Relaxed structures from a DFT study of gaseous NbO2Br; name: bromodioxoniobium

They can include metastable forms and fragments. An ion may have rearranged or come apart. Learned potentials proposed many of the starting structures.

The neutral form of NbO2Br (1 Br, 1 Nb and 2 O atoms, singlet), relaxed in ωB97X-D3(BJ):
4
pbc="F F F"
Nb -0.248 -0.274 -0.175
O -0.546 0.893 -1.369
O -1.327 0.02 1.099
Br 2.121 -0.639 0.445

The cation of NbO2Br (1 Br, 1 Nb and 2 O atoms, charge +1, doublet), relaxed in ωB97X-D3(BJ):
4
pbc="F F F"
Nb 0.085 0.545 0.17
O -0.524 0.67 -1.365
O -1.386 -0.166 1.015
Br 1.825 -1.048 0.18

The anion of NbO2Br (1 Br, 1 Nb and 2 O atoms, charge -1, doublet), relaxed in ωB97X-D3(BJ):
4
pbc="F F F"
Nb -0.075 0.283 0.079
O -0.582 0.88 -1.477
O -1.422 -0.063 1.128
Br 2.079 -1.1 0.27
